Relaxed point defects in ZnNiC4N4 (P42/mcm)

Each is one defect in a periodic cell, named by the atoms that it adds and removes. Nearby atoms may have rearranged, and its site needn't be the most stable one. Unless it was free, the lattice is the bulk crystal's, which may come from another functional.

One N vacancy (C32N31Ni8Zn8, charge +1), loosely relaxed in r2SCAN:
79
Lattice="10.4625 0 0 0 10.4625 0 0 0 12.9818" pbc="T T T"
Ni 2.528 2.532 0.123
C 8.778 8.779 1.207
C 1.694 1.698 1.262
C 6.962 1.694 1.283
C 8.839 3.488 1.27
C 6.927 6.927 1.263
C 1.696 6.96 1.283
C 3.49 8.836 1.27
C 3.457 3.459 1.418
N 9.396 9.398 1.974
N 6.357 1.115 2.089
N 9.45 4.073 2.069
N 6.322 6.323 2.051
N 1.115 6.356 2.09
N 4.074 9.449 2.069
N 4.078 4.08 2.175
Zn 5.237 0.014 3.244
Zn 0.014 5.237 3.244
Zn 5.244 5.244 3.259
Zn 10.201 10.204 3.456
N 4.133 1.128 4.394
N 9.358 1.147 4.383
N 1.129 4.133 4.393
N 6.359 4.148 4.398
N 9.358 6.349 4.373
N 4.147 6.359 4.398
N 1.146 9.358 4.384
N 6.35 9.358 4.372
C 3.546 1.713 5.21
C 8.789 1.755 5.197
C 1.713 3.546 5.209
C 6.954 3.57 5.212
C 8.764 6.933 5.185
C 3.568 6.953 5.212
C 1.754 8.788 5.198
C 6.934 8.764 5.183
Ni 2.629 2.63 6.492
Ni 7.884 2.655 6.489
Ni 7.843 7.845 6.472
Ni 2.661 7.888 6.489
C 3.539 1.715 7.783
C 8.79 1.741 7.78
C 1.714 3.54 7.783
C 6.943 3.548 7.778
C 3.546 6.942 7.78
C 8.764 6.933 7.761
C 1.738 8.789 7.778
C 6.932 8.764 7.761
N 4.132 1.123 8.59
N 9.376 1.136 8.58
N 1.122 4.133 8.589
N 6.336 4.122 8.585
N 4.12 6.335 8.587
N 9.359 6.345 8.568
N 1.133 9.376 8.578
N 6.345 9.359 8.568
Zn 5.24 0.003 9.724
Zn 0.002 5.242 9.724
Zn 5.218 5.217 9.731
Zn 10.428 10.428 9.704
N 9.316 9.316 10.826
N 6.352 1.11 10.885
N 4.107 4.108 10.921
N 9.379 4.122 10.887
N 1.111 6.35 10.885
N 6.32 6.319 10.884
N 4.124 9.377 10.887
N 1.02 1.021 11
C 8.733 8.733 11.644
C 6.951 1.699 11.689
C 3.513 3.514 11.721
C 8.792 3.518 11.688
C 1.701 6.949 11.689
C 6.916 6.915 11.682
C 3.52 8.79 11.689
C 1.595 1.596 11.826
Ni 7.882 2.603 12.976
Ni 7.841 7.836 12.952
Ni 2.591 7.893 12.976

One N vacancy (C32N31Ni8Zn8, charge -1), loosely relaxed in r2SCAN:
79
Lattice="10.4625 0 0 0 10.4625 0 0 0 12.9818" pbc="T T T"
Ni 7.86 2.644 0.01
Ni 2.285 2.455 0.334
C 8.866 8.891 1.155
C 6.947 1.719 1.291
C 8.691 3.624 1.305
C 1.712 6.947 1.272
C 6.938 6.932 1.321
C 3.565 8.77 1.282
C 1.142 1.866 1.479
C 3.457 3.182 1.547
N 9.546 9.578 1.813
N 6.363 1.117 2.096
N 9.215 4.261 2.123
N 1.122 6.341 2.069
N 6.331 6.288 2.077
N 4.175 9.343 2.089
N 4.152 3.851 2.214
Zn 0.411 0.439 2.768
Zn 5.245 0.015 3.236
Zn 5.23 5.103 3.199
Zn 0.008 5.237 3.22
N 1.305 9.602 4.188
N 9.583 1.298 4.299
N 4.138 6.301 4.321
N 4.179 1.117 4.433
N 1.124 4.129 4.372
N 6.4 4.131 4.44
N 9.446 6.389 4.433
N 6.372 9.38 4.397
C 1.813 8.946 5.012
C 3.55 6.949 5.088
C 3.57 1.719 5.22
C 8.96 1.8 5.152
C 1.719 3.545 5.181
C 7.013 3.536 5.229
C 8.833 6.981 5.224
C 6.973 8.794 5.201
Ni 2.638 7.911 6.353
Ni 2.623 2.632 6.486
Ni 7.95 2.63 6.513
Ni 7.874 7.874 6.497
C 3.48 6.882 7.679
C 1.717 8.814 7.652
C 3.532 1.725 7.785
C 8.892 1.708 7.793
C 6.894 3.47 7.814
C 1.689 3.552 7.759
C 8.776 6.952 7.787
C 6.938 8.797 7.765
N 4.008 6.24 8.501
N 1.127 9.363 8.491
N 4.124 1.134 8.592
N 9.483 1.127 8.61
N 6.215 4.008 8.6
N 1.094 4.145 8.563
N 9.361 6.344 8.587
N 6.334 9.396 8.558
Zn 5.241 0.034 9.746
Zn 4.997 5.069 9.842
Zn 0.014 5.245 9.75
Zn 0.058 10.388 9.776
N 9.258 9.229 10.741
N 6.379 1.117 10.889
N 9.376 4.154 10.91
N 1.105 6.396 10.873
N 4.166 9.357 10.886
N 6.176 6.229 11
N 3.843 4.043 11.083
N 1.103 0.737 11.172
C 8.683 8.685 11.594
C 6.972 1.703 11.7
C 8.783 3.565 11.718
C 6.82 6.856 11.746
C 1.698 6.981 11.684
C 3.562 8.781 11.694
C 3.207 3.486 11.904
C 1.612 1.291 12.071
Ni 7.828 7.835 12.971
Ni 2.626 7.879 12.975

One Zn vacancy (C32N32Ni8Zn7, charge -2), loosely relaxed in r2SCAN:
79
Lattice="10.4625 0 0 0 10.4625 0 0 0 12.9818" pbc="T T T"
Ni 2.58 7.883 0.001
C 3.555 3.552 1.25
C 6.907 6.907 1.246
C 6.945 1.681 1.283
C 1.801 1.78 1.344
C 8.781 3.517 1.284
C 1.684 6.946 1.288
C 3.517 8.778 1.288
C 8.678 8.653 1.359
N 6.309 1.112 2.069
N 4.137 4.136 2.071
N 9.35 4.154 2.07
N 1.117 6.311 2.077
N 6.322 6.323 2.065
N 4.152 9.345 2.077
N 1.32 1.275 2.28
N 9.174 9.121 2.306
Zn 5.232 0 3.245
Zn 0.001 5.23 3.245
Zn 5.228 5.234 3.244
N 9.112 1.355 4.134
N 1.29 9.188 4.233
N 4.155 1.114 4.418
N 1.115 4.147 4.415
N 6.315 4.148 4.431
N 4.13 6.332 4.414
N 9.349 6.307 4.419
N 6.313 9.347 4.416
C 8.652 1.812 5.104
C 3.519 1.681 5.206
C 1.683 3.513 5.204
C 6.901 3.561 5.247
C 3.548 6.912 5.238
C 8.781 6.943 5.207
C 1.786 8.683 5.161
C 6.947 8.778 5.204
Ni 2.588 2.586 6.491
Ni 7.833 2.645 6.512
Ni 2.645 7.826 6.527
Ni 7.893 7.892 6.491
C 8.786 1.676 7.728
C 3.504 1.666 7.773
C 1.667 3.504 7.772
C 6.944 3.517 7.827
C 3.534 6.924 7.82
C 8.795 6.957 7.773
C 1.692 8.768 7.762
C 6.957 8.795 7.771
N 9.377 1.085 8.54
N 4.116 1.093 8.58
N 1.093 4.116 8.577
N 6.357 4.106 8.64
N 4.129 6.329 8.622
N 9.369 6.345 8.579
N 1.101 9.36 8.573
N 6.345 9.369 8.576
Zn 0.001 0.001 9.736
Zn 5.231 -0.001 9.737
Zn 0.001 5.231 9.737
Zn 5.24 5.227 9.735
N 4.129 4.121 10.845
N 6.351 6.348 10.836
N 1.095 1.102 10.91
N 6.348 1.091 10.895
N 9.369 4.115 10.894
N 1.094 6.345 10.896
N 4.117 9.367 10.895
N 9.368 9.376 10.918
C 6.937 6.941 11.646
C 1.688 1.691 11.72
C 6.96 1.666 11.7
C 3.532 3.532 11.65
C 8.796 3.503 11.7
C 1.667 6.957 11.702
C 3.506 8.794 11.701
C 8.778 8.782 11.729
Ni 2.637 2.645 12.95
Ni 7.885 2.578 12.98
Ni 7.819 7.831 12.953

One interstitial N atom (C32N33Ni8Zn8, charge +1), loosely relaxed in r2SCAN:
81
Lattice="10.4625 0 0 0 10.4625 0 0 0 12.9818" pbc="T T T"
Ni 2.558 2.663 0.038
C 6.944 6.94 1.236
C 8.727 8.784 1.174
C 6.943 1.691 1.259
C 8.828 3.469 1.257
C 3.512 3.661 1.252
C 1.766 6.872 1.273
C 3.664 8.651 1.264
C 1.958 1.659 1.388
N 4.119 4.254 2.045
N 9.28 9.414 1.981
N 6.359 1.086 2.062
N 9.455 4.032 2.06
N 1.15 6.298 2.075
N 6.365 6.376 2.071
N 4.266 9.243 2.066
N 1.081 1.072 2.249
N 2.344 0.795 2.391
Zn 0.066 5.165 3.227
Zn 5.225 5.351 3.25
Zn 5.34 10.385 3.237
Zn 10.013 10.277 3.477
N 1.199 4.013 4.32
N 4.262 1.025 4.433
N 9.158 1.182 4.435
N 6.242 4.213 4.444
N 9.432 6.242 4.41
N 4.087 6.456 4.36
N 6.486 9.303 4.358
N 0.948 9.396 4.411
C 3.655 1.631 5.22
C 1.787 3.452 5.153
C 8.842 6.839 5.215
C 3.49 7.038 5.17
C 7.046 8.706 5.184
C 1.604 8.835 5.192
C 8.622 1.804 5.258
C 6.82 3.632 5.267
Ni 2.698 2.563 6.464
Ni 7.749 2.72 6.546
Ni 7.922 7.781 6.483
Ni 2.565 7.949 6.454
C 1.762 3.484 7.736
C 3.472 7.035 7.744
C 1.659 8.871 7.746
C 3.589 1.652 7.771
C 8.689 1.819 7.827
C 6.812 3.598 7.831
C 8.816 6.861 7.78
C 7.006 8.715 7.76
N 1.17 4.072 8.545
N 1.069 9.474 8.545
N 4.168 1.048 8.576
N 9.308 1.232 8.616
N 6.187 4.16 8.631
N 9.408 6.265 8.582
N 4.037 6.434 8.561
N 6.41 9.315 8.557
Zn 10.399 0.073 9.712
Zn 0.075 5.164 9.716
Zn 5.084 5.301 9.727
Zn 5.294 10.401 9.711
N 9.307 9.38 10.82
N 6.35 1.092 10.87
N 9.433 4.065 10.881
N 3.938 4.214 10.873
N 1.154 6.298 10.877
N 6.226 6.349 10.887
N 4.18 9.302 10.871
N 1.053 1.11 10.956
C 8.716 8.762 11.606
C 6.938 1.697 11.67
C 8.81 3.491 11.677
C 3.366 3.621 11.689
C 1.754 6.885 11.681
C 6.873 6.928 11.658
C 3.606 8.692 11.676
C 1.646 1.706 11.756
Ni 7.828 7.844 12.904
Ni 7.864 2.6 12.957
Ni 2.704 7.766 12.968

One interstitial N atom (C32N33Ni8Zn8, charge -1), loosely relaxed in r2SCAN:
81
Lattice="10.4625 0 0 0 10.4625 0 0 0 12.9818" pbc="T T T"
Ni 7.897 7.901 0.064
C 6.908 1.655 1.169
C 3.977 3.501 1.219
C 8.737 3.493 1.208
C 1.672 6.824 1.158
C 3.6 8.509 1.219
N 3.029 1.178 1.294
C 8.769 8.841 1.339
C 7.026 6.983 1.383
N 6.294 1.051 1.949
C 2.035 1.238 2.036
N 9.313 4.082 2.028
N 1.045 6.274 1.968
N 4.412 4.168 2.07
N 4.183 9.057 2.061
N 6.488 6.405 2.237
N 9.309 9.461 2.158
N 1.122 1.31 2.832
Zn 5.062 0.021 3.044
Zn 10.403 5.216 3.17
Zn 5.346 5.273 3.341
Zn 10.342 0.045 3.417
N 4.1 1.094 4.345
N 9.259 6.334 4.284
N 6.243 9.413 4.286
N 1.066 4.221 4.393
N 4.163 6.347 4.463
N 0.809 9.15 4.505
N 6.39 4.177 4.585
N 9.103 0.895 4.655
C 3.483 1.691 5.129
C 1.667 3.574 5.147
C 8.67 6.949 5.075
C 6.849 8.815 5.078
C 3.529 6.939 5.237
C 1.521 8.632 5.262
C 8.61 1.588 5.445
C 6.937 3.556 5.402
Ni 2.558 2.613 6.412
Ni 7.785 7.902 6.359
Ni 2.573 7.846 6.51
Ni 7.821 2.62 6.701
C 8.703 6.968 7.636
C 6.897 8.834 7.649
C 3.463 1.676 7.699
C 1.647 3.54 7.69
C 3.612 7.068 7.774
C 1.697 8.784 7.809
C 8.791 1.745 7.983
C 6.979 3.624 7.954
N 9.286 6.363 8.44
N 4.051 1.079 8.506
N 1.036 4.151 8.469
N 6.314 9.422 8.466
N 4.26 6.535 8.576
N 1.135 9.392 8.626
N 6.388 4.263 8.721
N 9.447 1.184 8.763
Zn 10.378 5.257 9.615
Zn 5.175 10.451 9.666
Zn 5.244 5.402 9.786
Zn 0.145 0.062 9.878
N 6.284 1.11 10.805
N 9.296 4.157 10.798
N 4.04 4.344 10.825
N 1.02 6.372 10.756
N 4.152 9.275 10.823
N 1.344 1.029 11.035
N 6.366 6.441 10.958
N 9.443 9.412 10.984
C 6.893 1.701 11.599
C 8.725 3.545 11.606
C 3.655 3.603 11.641
C 1.654 6.909 11.569
C 3.573 8.655 11.618
C 2.087 1.538 11.778
C 6.976 6.997 11.774
C 8.822 8.82 11.768
Ni 3.194 2.448 12.929
Ni 7.825 2.595 12.883
Ni 2.642 7.714 12.877

One interstitial Zn atom (C32N32Ni8Zn9, charge +2), loosely relaxed in r2SCAN:
81
Lattice="10.4625 0 0 0 10.4625 0 0 0 12.9818" pbc="T T T"
Ni 2.48 2.656 0.015
Ni 2.759 7.826 0.038
C 6.962 1.765 1.227
C 6.884 6.916 1.246
C 8.753 8.708 1.208
C 1.666 1.707 1.308
C 3.44 3.575 1.276
C 8.83 3.562 1.26
C 1.804 6.908 1.3
C 3.582 8.778 1.322
N 6.379 1.15 2.026
N 9.34 9.324 2.003
N 4.061 4.14 2.079
N 9.442 4.122 2.076
N 1.184 6.344 2.105
N 6.272 6.358 2.063
N 1.242 1.028 2.178
N 4.012 9.461 2.186
Zn 2.626 0.014 3.224
Zn 5.539 0.002 3.247
Zn 10.174 0.011 3.226
Zn 0.05 5.236 3.246
Zn 5.199 5.241 3.226
N 4.007 1.016 4.292
N 1.238 9.474 4.281
N 9.332 1.159 4.446
N 1.184 4.135 4.392
N 6.265 4.125 4.396
N 4.062 6.35 4.368
N 9.437 6.35 4.414
N 6.364 9.311 4.472
C 1.669 8.793 5.147
C 3.581 1.695 5.161
C 8.744 1.766 5.247
C 1.805 3.569 5.194
C 6.873 3.566 5.215
C 3.445 6.919 5.171
C 8.825 6.906 5.232
C 6.952 8.7 5.27
Ni 2.773 2.657 6.449
Ni 2.489 7.839 6.431
Ni 7.812 2.681 6.506
Ni 7.89 7.791 6.528
C 3.65 1.71 7.744
C 3.404 6.936 7.738
C 1.603 8.775 7.729
C 8.719 1.774 7.806
C 1.848 3.547 7.76
C 6.853 3.575 7.778
C 8.854 6.901 7.798
C 6.98 8.697 7.825
N 1.041 9.394 8.534
N 4.208 1.089 8.551
N 9.308 1.161 8.599
N 1.254 4.126 8.571
N 6.222 4.152 8.564
N 9.491 6.331 8.584
N 3.995 6.355 8.551
N 6.392 9.311 8.618
Zn 5.312 0.004 9.736
Zn 10.39 0.007 9.717
Zn 0.137 5.233 9.735
Zn 5.106 5.244 9.715
N 9.32 9.317 10.846
N 1.036 1.097 10.896
N 6.386 1.155 10.865
N 3.994 4.14 10.882
N 9.483 4.139 10.883
N 1.248 6.338 10.905
N 6.218 6.339 10.87
N 4.198 9.384 10.914
C 8.731 8.704 11.638
C 1.594 1.719 11.702
C 6.976 1.769 11.656
C 3.4 3.559 11.693
C 8.85 3.568 11.672
C 1.841 6.92 11.716
C 6.853 6.907 11.66
C 3.641 8.762 11.721
Ni 7.892 2.679 12.947
Ni 7.809 7.806 12.929

One interstitial Zn atom (C32N32Ni8Zn9, charge +1, atomic moments summing to 0.6 μB), loosely relaxed in r2SCAN:
81
Lattice="10.4625 0 0 0 10.4625 0 0 0 12.9818" pbc="T T T"
Ni 2.438 2.664 0.018
Ni 2.794 7.813 0.043
C 7.001 1.755 1.235
C 6.87 6.899 1.243
C 8.713 8.717 1.217
C 1.575 1.75 1.313
C 3.401 3.563 1.287
C 8.84 3.575 1.258
C 1.836 6.923 1.318
C 3.674 8.731 1.326
N 6.43 1.137 2.039
N 9.286 9.336 2.02
N 4.033 4.124 2.086
N 9.445 4.142 2.073
N 6.265 6.334 2.06
N 1.204 6.36 2.116
N 1.215 1.042 2.197
N 4.03 9.449 2.206
Zn 2.624 0.019 3.227
Zn 5.511 0.002 3.241
Zn 10.196 0.011 3.223
Zn 0.079 5.235 3.244
Zn 5.159 5.239 3.224
N 4.034 1.028 4.277
N 1.212 9.464 4.266
N 9.283 1.143 4.431
N 1.207 4.122 4.38
N 6.258 4.155 4.404
N 9.445 6.322 4.422
N 4.04 6.362 4.362
N 6.421 9.333 4.456
C 1.574 8.752 5.148
C 3.675 1.736 5.162
C 8.712 1.759 5.237
C 1.84 3.559 5.177
C 6.863 3.589 5.22
C 3.408 6.925 5.16
C 8.842 6.89 5.239
C 6.993 8.716 5.26
Ni 2.8 2.663 6.44
Ni 2.45 7.824 6.424
Ni 7.799 2.684 6.501
Ni 7.913 7.793 6.524
C 3.654 1.697 7.739
C 1.877 3.566 7.747
C 3.372 6.916 7.728
C 1.597 8.785 7.725
C 8.704 1.774 7.803
C 6.848 3.58 7.778
C 8.864 6.901 7.802
C 7.004 8.705 7.823
N 4.221 1.085 8.547
N 3.984 6.35 8.538
N 1.029 9.397 8.533
N 9.289 1.162 8.599
N 1.267 4.135 8.558
N 6.217 4.153 8.568
N 9.495 6.33 8.593
N 6.417 9.315 8.619
Zn 5.317 0.004 9.735
Zn 10.385 0.008 9.715
Zn 0.165 5.233 9.734
Zn 5.085 5.244 9.714
N 9.295 9.325 10.843
N 1.02 1.089 10.899
N 6.409 1.15 10.862
N 3.986 4.143 10.895
N 9.494 4.141 10.877
N 1.258 6.33 10.918
N 6.21 6.335 10.865
N 4.215 9.391 10.921
C 8.709 8.713 11.639
C 1.587 1.702 11.706
C 6.996 1.761 11.657
C 3.375 3.578 11.707
C 8.863 3.572 11.67
C 1.867 6.899 11.729
C 6.842 6.904 11.657
C 3.647 8.781 11.729
Ni 7.919 2.674 12.943
Ni 7.795 7.795 12.93

N in place of one Zn atom (C32N33Ni8Zn7, charge -1), loosely relaxed in r2SCAN:
80
Lattice="10.4625 0 0 0 10.4625 0 0 0 12.9818" pbc="T T T"
Ni 2.629 2.611 0.02
Ni 7.829 2.571 0.013
Ni 7.959 8.019 0.159
C 1.542 1.645 1.113
C 1.664 6.914 1.234
C 3.479 8.776 1.21
C 6.907 1.643 1.294
C 3.524 3.523 1.334
C 8.735 3.507 1.292
C 8.942 9.11 1.256
C 7.03 7.092 1.445
N 0.706 0.977 1.592
N 9.632 9.951 1.694
N 1.077 6.304 2.03
N 4.086 9.387 1.989
N 6.311 1.035 2.085
N 4.16 4.141 2.086
N 9.33 4.12 2.08
N 6.403 6.42 2.159
N 10.296 0.389 2.366
Zn 10.448 5.234 3.231
Zn 5.172 10.403 3.247
Zn 5.3 5.228 3.255
N 1.576 9.207 4.23
N 4.128 1.128 4.372
N 1.088 4.107 4.367
N 6.384 4.092 4.398
N 9.32 6.325 4.371
N 6.104 9.149 4.389
N 4.182 6.235 4.478
N 8.556 0.529 4.628
C 3.524 1.708 5.178
C 1.672 3.51 5.175
C 8.717 6.912 5.172
C 6.759 8.616 5.186
C 1.974 8.657 5.178
C 6.887 3.511 5.273
C 3.627 6.811 5.323
C 8.279 1.374 5.384
Ni 2.592 2.605 6.467
Ni 7.79 7.813 6.464
Ni 7.712 2.593 6.619
Ni 2.729 7.765 6.588
C 3.533 1.71 7.749
C 1.655 3.509 7.746
C 8.759 6.945 7.746
C 6.883 8.737 7.746
C 1.762 8.751 7.773
C 8.672 1.686 7.867
C 6.991 3.678 7.898
C 3.59 6.897 7.946
N 1.14 9.37 8.538
N 4.136 1.132 8.558
N 9.324 1.106 8.638
N 1.053 4.094 8.551
N 9.342 6.349 8.557
N 6.305 9.336 8.558
N 6.476 4.292 8.742
N 4.176 6.37 8.804
Zn 0.057 0.01 9.699
Zn 10.405 5.197 9.704
Zn 5.218 10.458 9.706
Zn 5.358 5.326 9.933
N 1.191 1.146 10.825
N 4.077 9.362 10.845
N 6.319 1.066 10.901
N 9.316 4.096 10.891
N 1.063 6.29 10.863
N 9.452 9.377 10.931
N 4.283 4.154 11.063
N 6.425 6.43 11.137
C 1.776 1.735 11.641
C 3.475 8.762 11.638
C 6.914 1.655 11.708
C 8.732 3.498 11.701
C 1.655 6.901 11.654
C 3.635 3.534 11.803
C 8.858 8.837 11.773
C 7.037 7.043 11.914
Ni 2.569 7.838 12.926

N in place of one Zn atom (C32N33Ni8Zn7, charge -3), loosely relaxed in r2SCAN:
80
Lattice="10.4625 0 0 0 10.4625 0 0 0 12.9818" pbc="T T T"
Ni 2.614 2.65 0.06
Ni 8.026 7.794 0.333
C 8.82 3.468 1.023
C 3.465 8.87 1.036
C 6.996 1.61 1.105
C 1.457 1.652 1.082
C 1.726 6.941 1.112
C 3.442 3.473 1.474
C 6.92 6.963 1.513
N 0.637 0.98 1.572
N 9.424 4.112 1.776
C 9.062 8.165 1.823
N 4.068 9.501 1.8
N 6.388 1.053 1.924
N 1.171 6.314 1.918
N 6.235 6.325 2.216
N 4.05 4.056 2.278
N 8.986 8.759 2.912
Zn 10.401 5.256 3.019
Zn 5.168 0.007 3.08
Zn 5.212 5.186 3.385
N 9.059 9.3 3.974
N 4.197 1.289 4.186
N 1.206 4.296 4.19
N 9.113 6.006 4.242
N 6.031 9.235 4.269
N 1.87 9.531 4.402
N 6.299 4.06 4.557
N 4.136 6.227 4.647
N 9.801 1.855 4.656
C 6.817 8.689 4.942
C 3.576 1.847 4.993
C 1.765 3.678 4.997
C 8.524 6.654 5.014
C 2.107 8.859 5.326
C 6.896 3.53 5.404
C 8.987 2.095 5.458
C 3.592 6.856 5.461
Ni 7.816 7.849 6.225
Ni 2.611 2.701 6.29
Ni 7.814 2.678 6.733
Ni 2.699 7.829 6.72
C 8.835 7.066 7.531
C 6.875 8.773 7.478
C 3.509 1.743 7.563
C 1.655 3.593 7.567
C 1.696 8.779 7.923
C 8.724 1.697 7.975
C 6.831 3.518 8.014
C 3.519 6.901 8.054
N 6.273 9.362 8.289
N 4.101 1.137 8.361
N 1.045 4.174 8.37
N 9.373 6.449 8.366
N 1.053 9.345 8.712
N 9.29 1.054 8.764
N 6.295 4.16 8.825
N 4.136 6.363 8.882
Zn 10.381 5.283 9.526
Zn 5.203 10.436 9.484
Zn 10.455 10.458 9.926
Zn 5.374 5.385 10.017
N 6.298 1.037 10.7
N 9.3 4.109 10.661
N 4.055 9.374 10.653
N 1.229 1.242 10.804
N 1.033 6.301 10.755
N 6.544 6.492 11.056
N 4.305 4.293 11.221
N 9.514 9.513 11.326
C 6.926 1.601 11.5
C 8.748 3.47 11.461
C 1.632 6.924 11.534
C 3.449 8.799 11.463
C 1.785 1.816 11.653
C 3.649 3.637 11.924
C 7.164 6.994 11.914
C 8.946 8.916 12.16
Ni 7.894 2.503 12.761
Ni 2.556 7.893 12.775

N in place of one Zn atom (C32N33Ni8Zn7, charge -2, atomic moments summing to 0.6 μB), loosely relaxed in r2SCAN:
80
Lattice="10.4625 0 0 0 10.4625 0 0 0 12.9818" pbc="T T T"
Ni 2.583 2.61 0.069
Ni 7.969 7.806 0.155
C 1.444 1.601 1.098
C 1.744 6.903 1.144
C 3.512 8.787 1.118
C 6.991 1.617 1.205
C 8.795 3.495 1.183
C 6.912 6.961 1.386
C 3.441 3.449 1.458
C 9.063 8.262 1.536
N 0.628 0.922 1.584
N 1.18 6.286 1.949
N 4.119 9.38 1.909
N 6.38 1.028 1.999
N 9.367 4.14 1.961
N 6.263 6.349 2.14
N 4.058 4.053 2.241
N 9.069 9.004 2.539
Zn 0.013 5.243 3.113
Zn 5.175 10.446 3.134
Zn 5.205 5.217 3.312
N 9.184 9.602 3.548
N 4.169 1.189 4.265
N 1.223 4.288 4.298
N 9.326 6.29 4.291
N 6.171 9.276 4.335
N 1.712 9.401 4.277
N 6.341 4.148 4.488
N 4.146 6.29 4.55
N 9.8 1.874 4.599
C 3.562 1.771 5.065
C 1.78 3.644 5.086
C 8.713 6.882 5.081
C 6.805 8.684 5.107
C 2.008 8.794 5.228
C 6.921 3.606 5.34
C 8.995 2.145 5.399
C 3.578 6.881 5.376
Ni 2.633 2.656 6.36
Ni 7.794 7.803 6.369
Ni 2.656 7.822 6.635
Ni 7.826 2.738 6.666
C 3.528 1.703 7.634
C 1.685 3.541 7.644
C 8.734 6.902 7.651
C 6.895 8.732 7.658
C 1.659 8.77 7.835
C 8.731 1.76 7.91
C 6.807 3.533 7.949
C 3.473 6.898 7.975
N 4.136 1.12 8.436
N 1.079 4.119 8.451
N 9.325 6.307 8.457
N 6.319 9.348 8.458
N 1.029 9.355 8.621
N 9.308 1.122 8.694
N 6.238 4.134 8.768
N 4.062 6.341 8.811
Zn 5.226 0.014 9.607
Zn 10.429 5.204 9.622
Zn 10.458 0.024 9.825
Zn 5.254 5.317 9.942
N 4.08 9.397 10.743
N 6.336 1.076 10.799
N 1.204 1.195 10.816
N 9.352 4.084 10.79
N 1.059 6.32 10.776
N 6.422 6.462 10.958
N 9.437 9.486 11.135
N 4.231 4.238 11.178
C 3.479 8.8 11.539
C 6.955 1.635 11.609
C 8.783 3.477 11.601
C 1.658 6.929 11.565
C 1.761 1.762 11.668
C 7.037 7.008 11.787
C 3.602 3.588 11.91
C 8.861 8.883 11.952
Ni 2.591 7.86 12.824
Ni 7.896 2.536 12.89

N in place of one Ni atom (C32N33Ni7Zn8, charge -1), loosely relaxed in r2SCAN:
80
Lattice="10.4625 0 0 0 10.4625 0 0 0 12.9818" pbc="T T T"
Ni 7.798 2.65 0.046
Ni 2.595 7.872 0.045
Ni 7.835 7.853 0.13
C 4.247 3.57 0.89
C 1.737 1.069 0.964
C 6.942 1.68 1.335
C 8.726 3.554 1.331
C 1.687 6.946 1.329
C 3.556 8.733 1.336
C 6.945 6.971 1.447
C 8.733 8.752 1.426
N 4.419 4.085 1.932
N 1.171 0.864 1.973
N 6.391 1.06 2.148
N 9.318 4.147 2.136
N 1.091 6.358 2.135
N 4.172 9.287 2.15
N 6.391 6.421 2.306
N 9.294 9.316 2.272
Zn 0.067 0.018 3.251
Zn 5.219 5.168 3.258
Zn 10.457 5.231 3.27
Zn 5.227 10.461 3.27
N 4.126 1.09 4.449
N 9.419 1.144 4.405
N 1.098 4.127 4.43
N 4.078 6.261 4.411
N 6.347 4.164 4.504
N 9.363 6.326 4.468
N 1.053 9.335 4.498
N 6.316 9.373 4.481
C 3.525 1.69 5.241
C 8.797 1.707 5.209
C 1.693 3.527 5.227
C 3.513 6.889 5.21
C 6.966 3.552 5.274
C 8.762 6.927 5.261
C 1.666 8.719 5.269
C 6.921 8.769 5.268
Ni 2.592 2.603 6.52
Ni 7.883 2.584 6.515
Ni 2.642 7.819 6.515
Ni 7.847 7.852 6.545
C 3.68 6.97 7.746
C 8.739 1.559 7.753
C 3.516 1.697 7.811
C 1.668 3.546 7.783
C 7.014 3.508 7.822
C 8.759 6.932 7.829
C 1.725 8.69 7.825
C 6.925 8.769 7.825
N 9.279 0.876 8.524
N 4.372 6.437 8.512
N 4.112 1.103 8.613
N 1.065 4.15 8.574
N 6.467 4.141 8.629
N 9.351 6.338 8.634
N 1.097 9.238 8.635
N 6.328 9.367 8.623
Zn 5.363 5.29 9.744
Zn 5.223 0.007 9.788
Zn 10.457 5.231 9.8
Zn 10.403 10.329 9.758
N 4.05 4.262 10.674
N 0.95 1.148 10.75
N 6.326 1.123 10.924
N 9.317 4.145 10.933
N 1.095 6.367 10.925
N 4.113 9.367 10.933
N 6.4 6.345 10.982
N 9.33 9.267 10.956
C 1.503 2.114 11.106
C 3.097 3.714 11.069
N 2.016 3.207 11.525
C 6.899 1.719 11.741
C 8.713 3.567 11.741
C 1.677 6.966 11.735
C 3.519 8.786 11.746
C 6.95 6.923 11.826
C 8.755 8.721 11.805
